Relaxed surfaces of HfZr3N2 (R-3m)

Miller indices refer to the conventional cell with roughly a = 6.5 Å, c = 15.9 Å. A slab's termination, or an adsorbate's site, needn't be the most stable one. Unless it was free, the lattice is the bulk crystal's, which may come from another functional.

A (01-12) slab (6 Hf, 12 N and 18 Zr atoms), relaxed in r2SCAN+rVV10 with the first 12 atoms held:
36
Lattice="6.438 0 0 0 6.4924 0 0 0 26.5063" pbc="T T F"
N 0 0.108 12.072
Zr 1.591 1.711 12.071
Zr 4.847 1.711 12.071
N 0 3.355 12.072
Zr 1.591 4.998 12.073
Zr 4.847 4.998 12.073
Zr 0 0.134 14.33
Hf 0 3.271 14.281
Hf 3.219 0.246 14.435
N 1.609 1.759 14.358
N 4.828 1.759 14.358
Zr 3.219 3.383 14.385
N 3.219 0.063 7.423
N 3.219 3.348 7.392
Zr 1.685 1.717 7.604
Zr 4.753 1.717 7.604
Zr 1.698 4.949 7.609
Zr 4.74 4.949 7.609
Hf 3.219 0.041 9.751
Zr 0 0.086 9.788
Zr 3.219 3.299 9.785
Hf 0 3.444 9.818
N 1.619 4.966 9.823
N 4.819 4.966 9.823
N 3.219 0.151 16.61
N 3.219 3.423 16.61
Zr 1.584 5.015 16.629
Zr 4.854 5.015 16.629
Zr 1.628 1.8 16.671
Zr 4.81 1.8 16.671
Hf 3.219 0.041 18.763
Zr 3.219 3.492 18.809
Zr 0 0.142 18.855
Hf 0 3.58 18.853
N 1.632 5.049 19.043
N 4.806 5.049 19.043

A (10-11) slab (4 Hf, 8 N and 12 Zr atoms), relaxed in r2SCAN+rVV10 with the first 12 atoms held:
24
Lattice="6.438 0 0 -3.219 5.6382 0 0 0 24.1971" pbc="T T F"
N 1.609 0.981 10.132
N 4.828 0.981 10.132
N 0 3.8 10.132
Hf 3.219 1.804 11.404
Zr 0 1.955 11.433
Zr -1.591 4.738 11.432
Zr 1.591 4.738 11.432
N 3.219 0.062 12.764
Zr 1.628 1.025 14.096
Zr 4.81 1.025 14.096
Zr 3.219 3.808 14.094
Hf 0 3.959 14.124
N 0 1.89 7.786
Zr -1.536 2.814 8.791
Zr 1.536 2.814 8.791
Zr 3.219 0.011 8.91
Hf 0 0.157 8.856
N 3.219 1.972 15.385
N -1.598 4.775 15.384
N 1.598 4.775 15.384
Zr 3.219 0.115 16.64
Hf 3.219 5.624 16.569
Zr -1.673 2.933 16.687
Zr 1.673 2.933 16.687

A (10-11) slab (8 Hf, 16 N and 24 Zr atoms), relaxed in r2SCAN+rVV10:
48
Lattice="6.4924 0 0 -0.1083 11.1819 0 0 0 25.5277" pbc="T T F"
N 1.542 10.221 7.786
Zr 4.896 2.841 8.829
Zr 6.404 5.513 8.826
Zr 1.569 8.426 8.779
Hf 0.035 11.091 8.847
Zr 3.106 11.115 8.783
Zr 1.612 2.812 8.874
Zr 4.797 8.322 8.9
Hf 3.317 5.521 8.95
N 1.67 0.886 10.091
N 0.005 3.688 10.146
N 3.248 3.667 10.131
N -0.036 9.292 10.098
N 3.166 9.309 10.078
N 4.853 6.506 10.153
Zr 0.05 1.845 11.409
Hf 3.168 1.891 11.396
Zr 1.613 4.63 11.431
Zr 4.886 4.61 11.411
Zr 3.202 7.441 11.438
Hf 6.366 7.479 11.415
Zr 4.794 10.188 11.404
Zr 1.589 10.209 11.465
N 1.646 2.755 12.758
N 4.846 8.365 12.77
Zr 1.698 0.932 14.124
Zr 4.904 0.911 14.062
Hf 0.127 3.641 14.113
Zr 3.29 3.679 14.09
Zr 1.606 6.51 14.117
Zr 4.879 6.49 14.097
Hf 3.324 9.229 14.131
Zr -0.05 9.275 14.119
N 0.036 1.828 15.43
N 3.327 1.811 15.449
N 1.639 4.614 15.375
N -0.005 7.432 15.382
N 3.244 7.453 15.397
N 4.823 10.234 15.437
Zr 1.695 2.798 16.628
Hf 3.176 5.599 16.577
Zr 3.387 0.005 16.745
Hf 6.457 0.029 16.681
Zr 4.924 2.694 16.749
Zr 0.088 5.607 16.702
Zr 1.596 8.279 16.699
Zr 4.88 8.308 16.654
N 4.951 0.899 17.742

A (21-34) slab (12 Hf, 24 N and 36 Zr atoms), relaxed in r2SCAN+rVV10 with the first 30 atoms held:
72
Lattice="6.4924 0 0 -0.1083 15.7917 0 0 0 28.0355" pbc="T T F"
Hf 0.029 1.301 12.096
Zr 3.167 1.329 12.137
N 3.138 5.293 12.159
N 6.384 5.293 12.159
Zr 3.109 9.257 12.181
Hf 6.247 9.286 12.222
N 1.542 0.033 13.091
Zr 1.495 3.997 13.081
Zr 4.781 3.995 13.079
N 4.734 7.929 13.091
Zr 1.481 11.861 13.101
Zr 4.687 11.862 13.103
Hf 3.221 6.572 13.96
Zr 6.359 6.6 14
N 3.084 10.564 14.023
N 6.33 10.564 14.023
Zr 6.301 14.528 14.045
Hf 2.946 14.557 14.086
Zr 1.481 9.267 14.943
Zr 4.687 9.268 14.945
Zr 1.495 1.342 14.966
Zr 4.781 1.34 14.964
N 4.734 5.304 14.955
N 1.434 13.2 14.955
Hf -0.079 11.843 15.824
N 3.138 0.044 15.886
N 6.384 0.044 15.886
Zr 3.109 4.008 15.909
Hf 6.247 4.036 15.949
Zr 3.058 11.872 15.864
N 4.736 15.556 7.81
Zr 3.182 14.44 8.574
Hf 6.234 14.453 8.635
Zr 4.808 1.224 9.267
N 4.727 13.048 9.343
Zr 1.586 1.267 9.459
N 1.55 5.163 9.614
N 3.214 0.009 10.269
N 6.414 0.013 10.283
Zr -0.019 4.009 10.271
Hf 3.061 4.005 10.338
Hf 3.241 11.845 10.386
Zr 6.313 11.829 10.367
N 1.536 2.673 11.195
Zr 1.511 6.518 11.164
N 4.722 10.456 11.177
Zr 1.472 14.466 11.225
Zr 4.775 6.549 11.311
Zr 4.683 14.466 11.308
Zr 1.4 14.549 16.742
N 4.749 2.69 16.811
Zr 4.684 6.607 16.839
N 1.435 10.566 16.782
Zr 4.67 14.545 16.796
Zr 1.469 6.604 16.861
Hf 3.224 1.372 17.615
Zr 6.294 1.328 17.723
N 6.328 5.296 17.747
Zr 6.25 9.269 17.736
N 3.067 5.312 17.751
Hf 2.991 9.29 17.774
Zr 4.682 4.038 18.628
N 1.437 7.951 18.648
Zr 1.407 11.797 18.631
Zr 4.665 11.809 18.612
Zr 1.473 4.056 18.682
Hf 6.385 6.635 19.482
Zr 3 6.605 19.603
N 3.011 10.685 19.647
N 6.287 10.702 19.671
Zr 1.395 9.301 20.339
Zr 4.654 9.374 20.342

A (12-35) slab (12 Hf, 24 N and 36 Zr atoms), relaxed in r2SCAN+rVV10 with the first 28 atoms held:
72
Lattice="6.4924 0 0 3.192 16.7315 0 0 0 26.4026" pbc="T T F"
N 4.734 4.671 11.431
N 3.084 13.036 11.431
N 6.33 13.036 11.431
Hf 3.221 3.101 11.797
Zr 6.359 3.115 11.845
Zr 4.687 11.506 11.867
Zr 7.973 11.506 11.865
N 4.734 1.574 12.311
Zr 3.109 0.033 12.777
Hf 6.247 0.047 12.825
Zr 4.687 8.374 12.756
Zr 7.973 8.373 12.755
N 3.084 6.843 13.19
N 6.33 6.843 13.19
N 7.926 15.209 13.19
Zr 1.481 5.313 13.624
Zr 4.687 5.313 13.626
Hf 6.413 13.64 13.556
Zr 3.058 13.653 13.603
N 7.926 12.113 14.07
Zr 1.481 2.18 14.513
Zr 4.687 2.181 14.515
Zr 6.301 10.572 14.536
Hf 2.946 10.585 14.583
N 3.084 0.65 14.949
N 6.33 0.65 14.949
N 7.926 9.016 14.949
Hf 6.413 7.447 15.315
Hf 3.073 1.75 7.727
Zr 6.451 1.771 7.675
N 1.551 0.182 7.803
Hf 3.26 15.473 8.415
Zr 6.322 15.46 8.423
N 4.72 13.856 8.695
Zr 1.507 3.957 9.143
Zr 4.778 3.94 9.255
Zr 3.165 12.405 9.323
Hf 6.217 12.419 9.377
N 4.723 10.838 9.552
N 3.144 2.481 9.72
N 6.392 2.492 9.724
Zr 1.503 0.909 10.143
Zr 4.786 0.895 10.086
Hf 3.25 9.336 10.173
Zr 6.312 9.335 10.168
N 4.721 7.747 10.459
Zr 3.148 6.261 11.01
Zr 7.968 14.544 10.982
Zr 4.693 14.592 10.986
Hf 6.216 6.274 11.054
Zr 7.888 15.888 15.306
Zr 3.049 7.48 15.365
Zr 4.666 15.861 15.478
N 1.449 5.92 15.784
Zr 4.677 12.602 16.181
Zr 7.902 12.621 16.216
Hf 3.012 4.404 16.303
Zr 6.284 4.396 16.271
N 1.453 2.792 16.703
N 3.01 11.205 16.813
N 6.311 11.211 16.84
Zr 4.671 9.713 17.042
Hf 6.412 1.264 17.09
Zr 7.9 9.701 17.055
Zr 3.005 1.232 17.16
N 4.624 16.68 17.391
Zr 1.423 6.508 17.942
Zr 4.687 6.541 17.915
N 3.025 5.112 18.533
N 6.315 5.127 18.561
Zr 1.413 3.61 18.733
Zr 4.678 3.674 18.792

A (12-35) slab (12 Hf, 24 N and 36 Zr atoms), relaxed in r2SCAN+rVV10 with the first 29 atoms held:
72
Lattice="6.4924 0 0 3.192 16.7315 0 0 0 25.1099" pbc="T T F"
Hf 6.521 4.949 10.504
Zr 3.167 4.962 10.552
Zr 4.781 13.353 10.572
Zr 7.987 13.354 10.574
N 1.542 3.422 11.018
Hf 3.055 1.894 11.532
Zr 6.409 1.881 11.484
Zr 4.781 10.221 11.462
Zr 7.987 10.222 11.464
N 1.542 0.325 11.897
N 3.138 8.691 11.897
N 6.384 8.691 11.897
Zr 1.495 7.161 12.333
Zr 4.781 7.16 12.331
Hf 3.221 15.487 12.263
Zr 6.359 15.501 12.311
N 4.734 13.96 12.777
Zr 1.495 4.029 13.223
Zr 4.781 4.028 13.221
Zr 3.109 12.419 13.243
Hf 6.247 12.433 13.291
N 3.138 2.498 13.656
N 6.384 2.498 13.656
N 4.734 10.864 13.656
Hf 3.221 9.294 14.022
Zr 1.495 0.968 14.092
Zr 4.781 0.967 14.09
Zr 6.359 9.308 14.07
N 4.734 7.767 14.536
N 8.038 15.499 7.66
Zr 4.809 5.701 8.029
Zr 6.489 14.219 8.015
Zr 1.576 5.767 8.07
Hf 3.04 14.204 8.08
N 3.155 4.27 8.25
N 6.475 4.278 8.272
N 8.024 12.645 8.282
Zr 1.571 2.862 8.869
Zr 4.799 2.898 8.926
Zr 3.116 11.155 8.893
Hf 6.541 11.165 8.904
N 8.019 9.586 9.168
Zr 7.998 16.414 9.552
Zr 6.428 8.118 9.709
Hf 3.036 8.134 9.762
Zr 4.77 16.395 9.774
N 1.539 6.579 10.115
N 3.126 14.935 10.092
N 6.4 14.94 10.075
Zr 7.964 14.596 14.935
Zr 3.082 6.217 14.99
Hf 6.296 6.238 15.018
Zr 4.691 14.576 15.003
N 4.747 4.62 15.425
N 3.072 13.01 15.39
N 6.331 13.015 15.395
Hf 3.244 3.063 15.791
Zr 6.34 3.078 15.848
Zr 4.695 11.52 15.805
Zr 7.955 11.492 15.876
N 4.76 1.603 16.363
Zr 3.156 0.019 16.665
Hf 6.211 0.005 16.668
Zr 4.715 8.339 16.675
Zr 7.974 8.321 16.654
N 3.126 6.934 17.284
N 6.308 6.924 17.259
N 7.93 15.293 17.294
Zr 3.001 13.7 17.412
Hf 6.411 13.74 17.366
Zr 4.715 5.432 17.459
Zr 1.479 5.484 17.512

A (11-23) slab (8 Hf, 16 N and 24 Zr atoms), relaxed in r2SCAN+rVV10 with the first 18 atoms held:
48
Lattice="6.4924 0 0 3.192 10.6843 0 0 0 26.6996" pbc="T T F"
Hf 3.055 2.967 11.013
N 1.542 1.479 11.632
Zr 3.167 0.013 12.296
Zr 4.781 5.349 12.327
Zr 7.987 5.35 12.329
Hf 3.221 10.676 12.251
N 3.138 3.912 13.009
N 6.384 3.912 13.009
N 4.734 9.254 13.009
Zr 1.495 2.474 13.691
Zr 4.781 2.473 13.689
Zr 3.109 7.811 13.722
Hf 6.247 7.832 13.767
N 4.734 6.344 14.386
Hf 3.221 4.857 15.005
Zr 6.359 4.878 15.05
Zr 4.687 10.215 15.084
Zr 7.973 10.214 15.082
N 8.04 9.915 7.752
Zr 6.487 8.685 8.315
Hf 3.05 8.69 8.374
N 8.037 7.181 8.828
Zr 4.813 0.415 9.447
Zr 1.589 0.417 9.648
Zr 3.129 5.801 9.626
Hf 6.547 5.82 9.648
N 1.546 4.313 10.181
N 3.117 9.733 10.236
N 6.412 9.736 10.223
Zr 4.779 8.241 10.933
Zr 6.46 2.969 10.963
Zr 7.988 8.229 11.01
N 4.739 3.432 15.723
N 3.09 8.772 15.8
N 6.321 8.759 15.796
Zr 3.068 1.992 16.442
Zr 7.968 7.345 16.433
Zr 4.694 7.354 16.384
Hf 6.299 2.005 16.481
N 4.746 0.534 17.093
Zr 1.48 4.34 17.748
Hf 6.419 9.795 17.719
Zr 4.714 4.327 17.762
Zr 2.983 9.736 17.829
N 3.097 3.074 18.587
N 6.325 3.062 18.562
Zr 1.471 1.621 19.015
Zr 4.702 1.575 19.014

A (0001) slab (4 Hf, 8 N and 12 Zr atoms), relaxed in r2SCAN+rVV10 with the first 12 atoms held:
24
Lattice="6.438 0 0 -3.219 5.5755 0 0 0 24.3326" pbc="T T F"
N 0 1.858 10.162
N -1.609 4.646 10.162
N 1.609 4.646 10.162
Hf 0 0 11.358
Zr -1.591 2.798 11.51
Zr 1.591 2.798 11.51
Zr 0 5.554 11.51
N 0 3.717 12.823
Zr 0 1.88 14.137
Zr -1.591 4.635 14.137
Zr 1.591 4.635 14.137
Hf 3.219 1.858 14.288
N 0 0 7.747
Zr 1.532 0.884 8.784
Zr 4.906 0.884 8.784
Zr 3.219 3.807 8.784
Hf 0 3.717 9.025
N 3.219 0.002 15.469
N 1.611 2.787 15.469
N 4.827 2.787 15.469
Hf 0 3.717 16.62
Zr 1.662 0.96 16.792
Zr 4.776 0.96 16.792
Zr 3.219 3.656 16.792

A (10-10) slab (12 Hf, 24 N and 36 Zr atoms), relaxed in r2SCAN+rVV10 with the first 30 atoms held:
72
Lattice="6.438 0 0 0 15.9692 0 0 0 26.1509" pbc="T T F"
Zr 3.219 1.314 11.238
Hf 0 1.465 11.217
N 0 5.323 11.217
Hf 0 9.181 11.217
Zr 3.219 9.333 11.195
N 3.219 13.308 11.217
N 1.609 2.662 12.146
N 4.828 2.662 12.146
Zr 1.591 6.637 12.135
Zr 4.847 6.637 12.135
Zr 1.628 14.656 12.157
Zr 4.81 14.656 12.157
N 3.219 0 13.075
Hf 3.219 3.858 13.075
Zr 0 4.01 13.054
N 0 7.985 13.075
Zr 0 11.96 13.097
Hf 3.219 12.112 13.075
Zr 1.628 1.314 13.994
Zr 4.81 1.314 13.994
Zr 1.591 9.333 14.015
Zr 4.847 9.333 14.015
N 1.609 13.308 14.005
N 4.828 13.308 14.005
N 3.219 2.662 14.934
Hf 0 6.788 14.934
N 0 10.646 14.934
Hf 0 14.504 14.934
Zr 3.219 14.656 14.912
Zr 3.219 6.637 14.955
Zr 3.219 11.969 7.662
Hf 0 12.177 7.684
N 0 0.333 7.765
N 1.654 13.36 8.38
N 4.784 13.36 8.38
Zr 1.511 1.458 8.466
Zr 4.927 1.458 8.466
Zr 1.662 9.342 8.45
Zr 4.776 9.342 8.45
Zr 0 14.726 9.225
N 0 2.786 9.316
Hf 3.219 14.502 9.349
Zr 0 6.705 9.416
Hf 3.219 6.818 9.416
N 3.219 10.668 9.406
Zr 1.566 3.992 10.322
Zr 4.872 3.992 10.322
N 1.6 7.986 10.287
N 4.838 7.986 10.287
Zr 1.592 11.97 10.297
Zr 4.846 11.97 10.297
Zr 1.604 4.016 15.847
Zr 4.834 4.016 15.847
N 1.619 7.983 15.913
N 4.819 7.983 15.913
Zr 1.545 12.004 15.865
Zr 4.893 12.004 15.865
Zr 0 9.291 16.706
Zr 0 1.243 16.781
Hf 3.219 1.465 16.832
N 3.219 5.369 16.809
Hf 3.219 9.185 16.821
N 0 13.209 16.832
Zr 1.525 14.606 17.564
Zr 4.912 14.606 17.564
N 1.646 2.63 17.781
N 4.792 2.63 17.781
Zr 1.669 6.703 17.768
Zr 4.768 6.703 17.768
Hf 0 3.774 18.446
N 3.219 7.894 18.405
Zr 3.219 3.99 18.471

A (12-38) slab (16 Hf, 32 N and 48 Zr atoms), relaxed in r2SCAN+rVV10 with the first 32 atoms held:
96
Lattice="9.1432 0 0 0.0769 14.42 0 0 0 26.6298" pbc="T T F"
Hf 2.246 12.909 11.247
Zr 4.592 10.783 11.848
Zr 4.551 3.555 11.884
N 6.838 3.581 11.874
Zr 9.125 3.607 11.864
N 2.305 10.791 11.874
Zr 9.161 10.798 11.901
Hf 2.364 8.672 12.501
Zr 2.275 1.414 12.597
N 4.533 1.413 12.599
Zr 6.791 1.412 12.6
N 4.572 8.623 12.599
Hf 6.779 8.574 12.696
Zr 9.125 6.448 13.297
Zr 4.551 6.463 13.35
N 6.838 6.455 13.323
Zr 9.161 13.639 13.333
N 2.305 13.665 13.323
Zr 4.592 13.691 13.314
Hf 6.897 4.337 13.95
N 9.105 4.287 14.048
Zr 2.258 11.497 14.049
Zr 6.885 11.498 14.047
N 9.143 11.497 14.048
Hf 2.169 4.238 14.146
Zr 4.515 2.112 14.746
N 2.228 2.119 14.772
Zr 9.084 2.127 14.799
Zr 4.551 9.304 14.782
N 6.838 9.329 14.772
Zr 9.125 9.355 14.763
Hf 2.287 0.001 15.399
N 6.873 9.02 7.526
Zr 8.991 9.128 7.592
Zr 4.783 9.28 7.659
N 9.156 7.061 8.188
N 0.082 14.187 8.258
Zr 2.181 14.262 8.349
Zr 7.143 14.347 8.325
Hf 6.935 7.103 8.404
Hf 2.204 7.143 8.466
N 2.289 4.995 8.85
Zr 4.524 5.03 9.037
Zr 4.764 12.229 8.982
N 6.932 12.339 8.971
Zr 0.076 5.051 9.082
Zr 9.154 12.199 9.077
N 4.604 2.908 9.633
Zr 6.916 10.118 9.623
Hf 2.398 2.965 9.677
Zr 2.365 10.065 9.676
N 4.598 10.105 9.657
Hf 6.749 2.892 9.847
Zr 0.057 0.745 10.333
N 6.837 0.769 10.326
Zr 4.517 0.797 10.366
Zr 4.578 7.941 10.404
Zr 9.125 7.896 10.449
N 2.282 7.926 10.46
Hf 6.956 13.049 11.125
Zr 2.298 5.719 11.187
Zr 6.891 5.734 11.158
N 9.163 5.743 11.196
N 9.178 12.97 11.181
Zr 2.259 7.13 15.448
N 4.589 14.381 15.445
N 4.524 7.155 15.47
Zr 6.784 7.177 15.498
Hf 6.823 14.347 15.526
Zr 4.603 4.981 16.241
Zr 4.53 12.196 16.219
N 6.829 12.186 16.187
Zr 9.11 12.183 16.203
N 2.252 4.944 16.311
Zr 9.063 4.876 16.335
Zr 2.118 2.765 16.886
Zr 6.848 2.757 16.938
Hf 6.926 10.086 16.883
N 9.084 2.774 17.026
N 9.112 10.021 16.981
Hf 2.234 9.948 17.06
Zr 4.521 7.933 17.545
Zr 4.546 0.604 17.582
Zr 8.974 0.673 17.584
N 2.264 7.808 17.692
Zr 0.05 7.864 17.67
N 6.75 0.681 17.757
Hf 2.439 5.82 18.228
Zr 2.271 13.012 18.207
Zr 6.754 12.957 18.25
Hf 6.579 5.782 18.31
N 4.515 5.927 18.364
N 4.524 13.025 18.461
Zr 0.135 10.833 18.991
Zr 4.345 10.975 19.024
N 2.228 11 19.057
